Relaxed surfaces of TaWV (P4/nmm)

Miller indices refer to the conventional cell with roughly a = 3.2 Å, c = 9.4 Å. A slab's termination, or an adsorbate's site, needn't be the most stable one. Unless it was free, the lattice is the bulk crystal's, which may come from another functional.

A (110) slab (8 Ta, 8 V and 8 W atoms), relaxed in r2SCAN:
24
Lattice="4.4608 0 0 0 9.4901 0 0 0 21.5913" pbc="T T F"
Ta 0 0.943 7.453
W 2.23 2.537 7.541
W 0 6.953 7.541
Ta 2.23 8.547 7.453
V 0 3.97 7.695
V 2.23 5.52 7.695
Ta 2.23 0.858 9.638
Ta 0 8.632 9.638
W 0 2.479 9.693
V 2.23 3.977 9.698
V 0 5.513 9.698
W 2.23 7.011 9.693
W 2.23 2.479 11.898
V 0 3.977 11.894
V 2.23 5.513 11.894
W 0 7.011 11.898
Ta 0 0.858 11.953
Ta 2.23 8.632 11.953
V 2.23 3.97 13.896
V 0 5.52 13.896
Ta 2.23 0.943 14.138
W 0 2.537 14.05
W 2.23 6.953 14.05
Ta 0 8.547 14.138

A (110) slab with H added as an adsorbate (1 H, 16 Ta, 16 V and 16 W atoms), relaxed in r2SCAN with the first 24 atoms held:
49
Lattice="8.9217 0 0 0 9.4901 0 0 0 21.5913" pbc="T T F"
Ta 0 0.943 6.203
Ta 4.461 0.943 6.203
Ta 2.23 8.547 6.203
Ta 6.691 8.547 6.203
W 2.23 2.537 6.291
W 6.691 2.537 6.291
W 0 6.953 6.291
W 4.461 6.953 6.291
V 0 3.97 6.445
V 4.461 3.97 6.445
V 2.23 5.52 6.445
V 6.691 5.52 6.445
Ta 2.23 0.858 8.388
Ta 6.691 0.858 8.388
W 0 2.479 8.443
W 4.461 2.479 8.443
V 2.23 3.977 8.448
V 6.691 3.977 8.448
V 0 5.513 8.448
V 4.461 5.513 8.448
W 2.23 7.011 8.443
W 6.691 7.011 8.443
Ta 0 8.632 8.388
Ta 4.461 8.632 8.388
W 2.234 2.479 10.648
W 6.692 2.479 10.65
V 4.463 3.974 10.648
V 8.919 3.971 10.647
V 2.238 5.514 10.648
V 6.686 5.515 10.64
Ta 0.002 0.857 10.699
Ta 4.459 0.864 10.696
W 0.001 7.004 10.655
W 4.459 7.017 10.658
Ta 2.233 8.635 10.691
Ta 6.692 8.628 10.699
V 6.704 3.963 12.65
V 4.508 5.518 12.646
V 2.242 3.966 12.676
V 8.892 5.504 12.658
W 4.45 2.532 12.805
W 8.915 2.519 12.8
W 2.238 6.942 12.818
W 6.69 6.968 12.811
Ta 2.24 0.928 12.889
Ta 6.696 0.922 12.88
Ta 8.918 8.54 12.887
Ta 4.453 8.575 12.891
H 1.526 5.42 13.732

A (110) slab with H added as an adsorbate (1 H, 16 Ta, 16 V and 16 W atoms), relaxed in r2SCAN with the first 24 atoms held:
49
Lattice="8.9217 0 0 0 9.4901 0 0 0 21.5913" pbc="T T F"
Ta 0 0.943 6.203
Ta 4.461 0.943 6.203
Ta 2.23 8.547 6.203
Ta 6.691 8.547 6.203
W 2.23 2.537 6.291
W 6.691 2.537 6.291
W 0 6.953 6.291
W 4.461 6.953 6.291
V 0 3.97 6.445
V 4.461 3.97 6.445
V 2.23 5.52 6.445
V 6.691 5.52 6.445
Ta 2.23 0.858 8.388
Ta 6.691 0.858 8.388
W 0 2.479 8.443
W 4.461 2.479 8.443
V 2.23 3.977 8.448
V 6.691 3.977 8.448
V 0 5.513 8.448
V 4.461 5.513 8.448
W 2.23 7.011 8.443
W 6.691 7.011 8.443
Ta 0 8.632 8.388
Ta 4.461 8.632 8.388
W 6.686 2.478 10.649
V -0.001 3.974 10.648
V 4.465 3.975 10.646
V 2.238 5.513 10.641
V 6.694 5.515 10.643
W 0.006 7.01 10.647
W 4.461 7.008 10.646
Ta 0 0.862 10.702
Ta 4.462 0.855 10.705
W 2.237 2.48 10.665
Ta 2.236 8.631 10.7
Ta 6.695 8.63 10.699
V 4.446 5.516 12.648
V 8.917 5.525 12.646
V 2.261 3.971 12.68
V 6.682 3.977 12.654
W 4.508 2.524 12.803
W 8.894 2.544 12.79
W 2.246 6.947 12.798
W 6.703 6.955 12.796
Ta 2.237 0.947 12.914
Ta 6.695 0.917 12.897
Ta 0.007 8.548 12.881
Ta 4.456 8.549 12.882
H 1.561 2.611 13.878

A (110) slab with H added as an adsorbate (1 H, 16 Ta, 16 V and 16 W atoms), relaxed in r2SCAN with the first 24 atoms held:
49
Lattice="8.9217 0 0 0 9.4901 0 0 0 21.5913" pbc="T T F"
Ta 0 0.943 6.203
Ta 4.461 0.943 6.203
Ta 2.23 8.547 6.203
Ta 6.691 8.547 6.203
W 2.23 2.537 6.291
W 6.691 2.537 6.291
W 0 6.953 6.291
W 4.461 6.953 6.291
V 0 3.97 6.445
V 4.461 3.97 6.445
V 2.23 5.52 6.445
V 6.691 5.52 6.445
Ta 2.23 0.858 8.388
Ta 6.691 0.858 8.388
W 0 2.479 8.443
W 4.461 2.479 8.443
V 2.23 3.977 8.448
V 6.691 3.977 8.448
V 0 5.513 8.448
V 4.461 5.513 8.448
W 2.23 7.011 8.443
W 6.691 7.011 8.443
Ta 0 8.632 8.388
Ta 4.461 8.632 8.388
V 4.459 3.973 10.644
V 8.919 3.978 10.638
V 2.22 5.514 10.643
V 6.696 5.514 10.639
W 4.46 7.007 10.647
Ta 4.467 0.856 10.698
Ta 8.919 0.861 10.701
W 2.228 2.473 10.653
W 6.696 2.48 10.654
W 0 7.013 10.65
Ta 2.231 8.63 10.701
Ta 6.695 8.626 10.703
V 6.713 3.977 12.648
V 4.449 5.506 12.64
V 8.909 5.511 12.65
V 2.222 3.968 12.65
W 8.91 2.491 12.837
W 4.462 2.565 12.804
W 2.219 6.944 12.797
W 6.712 6.948 12.798
Ta 2.279 0.926 12.881
Ta 6.635 0.927 12.88
Ta 4.462 8.512 12.887
Ta 8.92 8.592 12.913
H 0.539 0.897 13.895

A (110) slab with OH added as an adsorbate (1 H, 1 O, 16 Ta, 16 V and 16 W atoms), relaxed in r2SCAN with the first 24 atoms held:
50
Lattice="8.9217 0 0 0 9.4901 0 0 0 21.5913" pbc="T T F"
Ta 0 0.943 6.203
Ta 4.461 0.943 6.203
Ta 2.23 8.547 6.203
Ta 6.691 8.547 6.203
W 2.23 2.537 6.291
W 6.691 2.537 6.291
W 0 6.953 6.291
W 4.461 6.953 6.291
V 0 3.97 6.445
V 4.461 3.97 6.445
V 2.23 5.52 6.445
V 6.691 5.52 6.445
Ta 2.23 0.858 8.388
Ta 6.691 0.858 8.388
W 0 2.479 8.443
W 4.461 2.479 8.443
V 2.23 3.977 8.448
V 6.691 3.977 8.448
V 0 5.513 8.448
V 4.461 5.513 8.448
W 2.23 7.011 8.443
W 6.691 7.011 8.443
Ta 0 8.632 8.388
Ta 4.461 8.632 8.388
V 4.456 3.978 10.639
V 6.694 5.514 10.647
W 4.462 7.01 10.645
W 8.919 7.013 10.644
Ta 0.003 0.851 10.68
Ta 4.461 0.863 10.693
W 2.229 2.49 10.663
W 6.699 2.474 10.662
V 0.001 3.971 10.66
V 2.227 5.525 10.658
Ta 2.234 8.632 10.688
Ta 6.697 8.628 10.691
V 6.625 3.977 12.645
V 2.303 3.977 12.721
V 4.423 5.526 12.65
V 8.911 5.556 12.716
W 4.455 2.532 12.81
W 8.911 2.494 12.848
W 6.724 6.947 12.805
W 2.254 7.018 12.792
Ta 2.252 0.924 12.875
Ta 6.699 0.921 12.899
Ta 4.472 8.563 12.878
Ta 8.899 8.586 12.889
O 0.687 4.148 14.02
H 0.708 4.215 14.979

A (110) slab with OH added as an adsorbate (1 H, 1 O, 16 Ta, 16 V and 16 W atoms), relaxed in r2SCAN with the first 24 atoms held:
50
Lattice="8.9217 0 0 0 9.4901 0 0 0 21.5913" pbc="T T F"
Ta 0 0.943 6.203
Ta 4.461 0.943 6.203
Ta 2.23 8.547 6.203
Ta 6.691 8.547 6.203
W 2.23 2.537 6.291
W 6.691 2.537 6.291
W 0 6.953 6.291
W 4.461 6.953 6.291
V 0 3.97 6.445
V 4.461 3.97 6.445
V 2.23 5.52 6.445
V 6.691 5.52 6.445
Ta 2.23 0.858 8.388
Ta 6.691 0.858 8.388
W 0 2.479 8.443
W 4.461 2.479 8.443
V 2.23 3.977 8.448
V 6.691 3.977 8.448
V 0 5.513 8.448
V 4.461 5.513 8.448
W 2.23 7.011 8.443
W 6.691 7.011 8.443
Ta 0 8.632 8.388
Ta 4.461 8.632 8.388
V 4.465 3.974 10.639
V 8.916 3.981 10.632
V 2.228 5.514 10.641
V 6.691 5.513 10.632
W 4.463 7.012 10.645
W 8.915 7 10.642
Ta -0.001 0.862 10.712
Ta 4.461 0.856 10.699
W 2.235 2.476 10.655
W 6.696 2.475 10.655
Ta 2.228 8.624 10.711
Ta 6.695 8.627 10.705
V 2.258 3.962 12.645
V 4.467 5.508 12.634
V 8.888 5.495 12.645
V 6.694 3.969 12.652
W 4.471 2.521 12.82
W 8.9 2.571 12.826
W 2.244 6.921 12.793
W 6.693 6.959 12.813
Ta 6.646 0.922 12.881
Ta 2.274 0.951 12.9
Ta 0.006 8.503 12.918
Ta 4.452 8.554 12.889
O 0.423 0.774 14.189
H 0.458 0.819 15.152

A (110) slab with OH added as an adsorbate (1 H, 1 O, 16 Ta, 16 V and 16 W atoms), relaxed in r2SCAN with the first 24 atoms held:
50
Lattice="8.9217 0 0 0 9.4901 0 0 0 21.5913" pbc="T T F"
Ta 0 0.943 6.203
Ta 4.461 0.943 6.203
Ta 2.23 8.547 6.203
Ta 6.691 8.547 6.203
W 2.23 2.537 6.291
W 6.691 2.537 6.291
W 0 6.953 6.291
W 4.461 6.953 6.291
V 0 3.97 6.445
V 4.461 3.97 6.445
V 2.23 5.52 6.445
V 6.691 5.52 6.445
Ta 2.23 0.858 8.388
Ta 6.691 0.858 8.388
W 0 2.479 8.443
W 4.461 2.479 8.443
V 2.23 3.977 8.448
V 6.691 3.977 8.448
V 0 5.513 8.448
V 4.461 5.513 8.448
W 2.23 7.011 8.443
W 6.691 7.011 8.443
Ta 0 8.632 8.388
Ta 4.461 8.632 8.388
W 6.695 2.48 10.645
V -0.001 3.971 10.643
V 4.468 3.976 10.647
V 2.223 5.513 10.633
V 6.695 5.514 10.638
W 0.001 7.005 10.644
W 4.456 7.011 10.643
Ta 4.464 0.861 10.706
Ta 8.917 0.858 10.704
W 2.231 2.478 10.689
Ta 2.22 8.627 10.691
Ta 6.69 8.63 10.697
V 4.463 5.524 12.626
V 2.227 4 12.712
V 6.693 3.976 12.662
V 0.033 5.505 12.654
W 4.54 2.541 12.802
W 8.836 2.535 12.794
W 6.689 6.939 12.795
W 2.209 6.959 12.798
Ta 2.223 0.882 12.932
Ta 6.688 0.917 12.902
Ta 4.459 8.546 12.876
Ta 8.909 8.548 12.893
O 2.755 2.596 14.139
H 2.751 2.741 15.091

A (001) slab (2 Ta, 2 V and 2 W atoms), relaxed in r2SCAN:
6
Lattice="3.1543 0 0 0 3.1543 0 0 0 22.8625" pbc="T T F"
V 0.789 0.789 7.544
W 2.366 2.366 8.847
Ta 0.789 0.789 10.505
Ta 2.366 2.366 12.357
W 0.789 0.789 14.016
V 2.366 2.366 15.319

A (001) slab with H added as an adsorbate (1 H, 8 Ta, 8 V and 8 W atoms), relaxed in r2SCAN with the first 12 atoms held:
25
Lattice="6.3086 0 0 0 6.3086 0 0 0 22.8625" pbc="T T F"
V 0.789 0.789 6.294
V 3.943 0.789 6.294
V 0.789 3.943 6.294
V 3.943 3.943 6.294
W 2.366 2.366 7.597
W 5.52 2.366 7.597
W 2.366 5.52 7.597
W 5.52 5.52 7.597
Ta 0.789 0.789 9.255
Ta 3.943 0.789 9.255
Ta 0.789 3.943 9.255
Ta 3.943 3.943 9.255
Ta 2.371 2.366 11.099
Ta 5.515 2.366 11.099
Ta 2.372 5.52 11.114
Ta 5.514 5.52 11.114
W 0.789 0.791 12.735
W 0.789 3.94 12.735
W 3.943 0.794 12.764
W 3.943 3.938 12.764
V 2.455 2.366 14.047
V 5.431 2.366 14.047
V 2.202 5.52 14.138
V 5.684 5.52 14.138
H 0.789 5.52 15.286

A (001) slab with H added as an adsorbate (1 H, 8 Ta, 8 V and 8 W atoms), relaxed in r2SCAN with the first 12 atoms held:
25
Lattice="6.3086 0 0 0 6.3086 0 0 0 22.8625" pbc="T T F"
V 0.789 0.789 6.294
V 3.943 0.789 6.294
V 0.789 3.943 6.294
V 3.943 3.943 6.294
W 2.366 2.366 7.597
W 5.52 2.366 7.597
W 2.366 5.52 7.597
W 5.52 5.52 7.597
Ta 0.789 0.789 9.255
Ta 3.943 0.789 9.255
Ta 0.789 3.943 9.255
Ta 3.943 3.943 9.255
Ta 2.361 2.361 11.11
Ta 5.524 2.361 11.11
Ta 2.365 5.527 11.106
Ta 5.521 5.527 11.106
W 0.789 3.945 12.749
W 3.943 3.945 12.742
W 0.789 0.796 12.77
W 3.943 0.789 12.768
V 2.286 2.388 14.094
V 5.6 2.388 14.094
V 2.471 5.471 14.06
V 5.415 5.471 14.06
H 0.789 1.283 14.671

A (001) slab with H added as an adsorbate (1 H, 8 Ta, 8 V and 8 W atoms), relaxed in r2SCAN with the first 12 atoms held:
25
Lattice="6.3086 0 0 0 6.3086 0 0 0 22.8625" pbc="T T F"
V 0.789 0.789 6.294
V 3.943 0.789 6.294
V 0.789 3.943 6.294
V 3.943 3.943 6.294
W 2.366 2.366 7.597
W 5.52 2.366 7.597
W 2.366 5.52 7.597
W 5.52 5.52 7.597
Ta 0.789 0.789 9.255
Ta 3.943 0.789 9.255
Ta 0.789 3.943 9.255
Ta 3.943 3.943 9.255
Ta 2.365 2.365 11.109
Ta 5.526 2.366 11.107
Ta 2.366 5.526 11.107
Ta 5.518 5.518 11.109
W 0.792 0.792 12.756
W 3.944 0.792 12.759
W 0.792 3.944 12.759
W 3.944 3.944 12.756
V 2.322 2.322 14.084
V 5.586 2.438 14.084
V 5.428 5.428 14.068
V 2.438 5.586 14.084
H 0.957 0.957 14.661

A (001) slab with H added as an adsorbate (1 H, 8 Ta, 8 V and 8 W atoms), relaxed in r2SCAN with the first 12 atoms held:
25
Lattice="6.3086 0 0 0 6.3086 0 0 0 22.8625" pbc="T T F"
V 0.789 0.789 6.294
V 3.943 0.789 6.294
V 0.789 3.943 6.294
V 3.943 3.943 6.294
W 2.366 2.366 7.597
W 5.52 2.366 7.597
W 2.366 5.52 7.597
W 5.52 5.52 7.597
Ta 0.789 0.789 9.255
Ta 3.943 0.789 9.255
Ta 0.789 3.943 9.255
Ta 3.943 3.943 9.255
Ta 2.365 2.365 11.112
Ta 5.52 2.365 11.112
Ta 2.365 5.52 11.112
Ta 5.52 5.52 11.112
W 0.789 0.789 12.757
W 3.943 0.789 12.768
W 0.789 3.943 12.768
W 3.943 3.943 12.771
V 2.374 2.374 14.079
V 5.512 2.374 14.079
V 2.374 5.512 14.079
V 5.512 5.512 14.079
H 0.789 0.789 14.662

A (001) slab with OH added as an adsorbate (1 H, 1 O, 8 Ta, 8 V and 8 W atoms), relaxed in r2SCAN with the first 12 atoms held:
26
Lattice="6.3086 0 0 0 6.3086 0 0 0 22.8625" pbc="T T F"
V 0.789 0.789 6.294
V 3.943 0.789 6.294
V 0.789 3.943 6.294
V 3.943 3.943 6.294
W 2.366 2.366 7.597
W 5.52 2.366 7.597
W 2.366 5.52 7.597
W 5.52 5.52 7.597
Ta 0.789 0.789 9.255
Ta 3.943 0.789 9.255
Ta 0.789 3.943 9.255
Ta 3.943 3.943 9.255
Ta 2.367 2.372 11.103
Ta 5.52 2.38 11.077
Ta 2.367 5.514 11.103
Ta 5.52 5.506 11.077
W 0.791 0.789 12.707
W 3.951 0.789 12.716
W 0.784 3.943 12.764
W 3.937 3.943 12.775
V 5.52 2.433 14.015
V 5.52 5.453 14.015
V 2.356 2.178 14.186
V 2.356 5.707 14.186
O 2.335 0.789 15.638
H 3.141 0.789 16.17

A (001) slab with OH added as an adsorbate (1 H, 1 O, 8 Ta, 8 V and 8 W atoms), relaxed in r2SCAN with the first 12 atoms held:
26
Lattice="6.3086 0 0 0 6.3086 0 0 0 22.8625" pbc="T T F"
V 0.789 0.789 6.294
V 3.943 0.789 6.294
V 0.789 3.943 6.294
V 3.943 3.943 6.294
W 2.366 2.366 7.597
W 5.52 2.366 7.597
W 2.366 5.52 7.597
W 5.52 5.52 7.597
Ta 0.789 0.789 9.255
Ta 3.943 0.789 9.255
Ta 0.789 3.943 9.255
Ta 3.943 3.943 9.255
Ta 2.368 2.368 11.102
Ta 5.52 2.366 11.108
Ta 2.366 5.52 11.108
Ta 5.517 5.518 11.079
W 0.792 0.793 12.754
W 3.948 0.789 12.756
W 0.789 3.948 12.756
W 3.94 3.94 12.767
V 5.529 5.529 14.004
V 5.534 2.36 14.055
V 2.36 5.535 14.054
V 2.38 2.381 14.275
O 2.381 2.384 16.068
H 2.858 2.883 16.733
